Relaxed crystal structures

NiZrF6 (R-3), relaxed in r2SCAN+rVV10:
{"group": "R-3", "cell": {"a": 5.087, "c": 14.058}, "sites": [["Ni", "3a", 0, 0, 0], ["Zr", "3b", 0, 0, 0.5], ["F", "18f", 0.0293, 0.3292, 0.0831]]}

NiSnF6 (R-3), relaxed in r2SCAN+rVV10:
{"group": "R-3", "cell": {"a": 4.967, "c": 13.857}, "sites": [["Ni", "3a", 0, 0, 0], ["Sn", "3b", 0, 0, 0.5], ["F", "18f", 0.0196, 0.334, 0.084]]}

Cu2NiSnS4 (I-4), relaxed in r2SCAN+rVV10:
{"group": "I-4", "cell": {"a": 5.354, "c": 10.487}, "sites": [["Cu", "2a", 0, 0, 0], ["Cu", "2c", 0, 0.5, 0.25], ["Ni", "2d", 0.5, 0, 0.25], ["Sn", "2b", 0.5, 0.5, 0], ["S", "8g", 0.2391, 0.2331, 0.1344]]}

NiZrI6 (R3), relaxed in r2SCAN+rVV10:
{"group": "R3", "cell": {"a": 7.036, "c": 20.151}, "sites": [["Ni", "3a", "1/3", "2/3", 0], ["Zr", "3a", "2/3", "1/3", -0.0006], ["I", "9b", 0.3442, 0.9903, 0.0804], ["I", "9b", 0.6469, 0.9886, 0.9193]]}

NiThI6 (R3), relaxed in r2SCAN+rVV10:
{"group": "R3", "cell": {"a": 7.269, "c": 20.585}, "sites": [["Ni", "3a", "1/3", "2/3", 0], ["Th", "3a", "2/3", "1/3", -0.0014], ["I", "9b", 0.3304, 0.9723, 0.0819], ["I", "9b", 0.6458, 0.9686, 0.918]]}

NiTeI6 (R3), relaxed in r2SCAN+rVV10:
{"group": "R3", "cell": {"a": 7.126, "c": 20.151}, "sites": [["Ni", "3a", "1/3", "2/3", 0], ["Te", "3a", "2/3", "1/3", -0.0005], ["I", "9b", 0.3374, 0.9802, 0.0818], ["I", "9b", 0.6429, 0.9756, 0.9184]]}

NiPoI6 (R3), relaxed in r2SCAN+rVV10:
{"group": "R3", "cell": {"a": 7.206, "c": 20.226}, "sites": [["Ni", "3a", "1/3", "2/3", 0], ["Po", "3a", "2/3", "1/3", -0.0008], ["I", "9b", 0.3348, 0.9753, 0.0821], ["I", "9b", 0.6418, 0.9707, 0.9181]]}
